Computed properties of La4AlPt3Ge4 (C2)

La4AlPt3Ge4 was built from LaNiGe (I41md; itself a constructed crystal) by replacing Ni by Al, then replacing 75% of the Al by Pt in an ordered pattern.

Method
r2SCAN: meta-GGA DFT, gave the structure
HSE06: hybrid DFT, relaxed for itself
PBEsol: plane-wave DFT, relaxed for itself
PET-OMAD-S: machine-learned potential, relaxed for itself

Computing times, on virtual CPUs of a shared AMD EPYC server
Method | k-points | One run
r2SCAN | 6×6×6 | 2.9 min on 2 CPUs
PBEsol | 6×6×6 | 2.7 min on 1 CPU
HSE06 | 6×6×6 | 2.1 min on 12 CPUs
PET-OMAD-S | n/a | under 1 s on 1 CPU
One run is the wall time to compute the 12-atom cell from scratch, at fixed geometry with those k-points, plus any analysis of its bands, orbitals and charges, which differs between methods.

HSE06 tends to make a metal's bands too wide and its moments too large, so a GGA is often nearer to measurement. The density of states is a broadened average over interpolated bands, and can be 20% or more from the value at the Fermi level itself.

Structure
The crystal is monoclinic (C2). Its primitive cell in fractional coordinates:
a, b, c = 6.104, 6.101, 8.101 Å; α, β, γ = 112.12°, 89.69°, 90.82°
Pt 0 0.4116 0.8232
Pt 0.7494 0.9069 0.3267
Pt 0.2506 0.4197 0.3267
Al 0.5 0.9131 0.8263
Ge 0.5 0.0801 0.1602
Ge 0 0.5792 0.1583
Ge 0.7464 0.079 0.6597
Ge 0.2536 0.5807 0.6597
La 0 0.0017 0.0033
La 0.5 0.5029 0.0058
La 0.7567 0.4893 0.4919
La 0.2433 0.0025 0.4919

Properties
Method | Formation energy (eV/atom) | Volume per atom (Å³) | Bulk modulus (GPa) | Density of states within 0.4 eV of E_F (states/eV per atom)
r2SCAN | −1.096 | 23.28 | n/a | 0.60
HSE06 | −1.129 | 23.18 | n/a | 0.50
PBEsol | −0.989 | 22.61 | n/a | 0.67
PET-OMAD-S | −1.016 | 22.61 | 93 | n/a

It has no band gap in r2SCAN. It has none in HSE06 either.

Stability
At 0 K, r2SCAN finds no imaginary vibration at the zone centre. Its r2SCAN energy of mixing from LaAlGe and LaPtGe in the I41md structure is +12 meV/atom.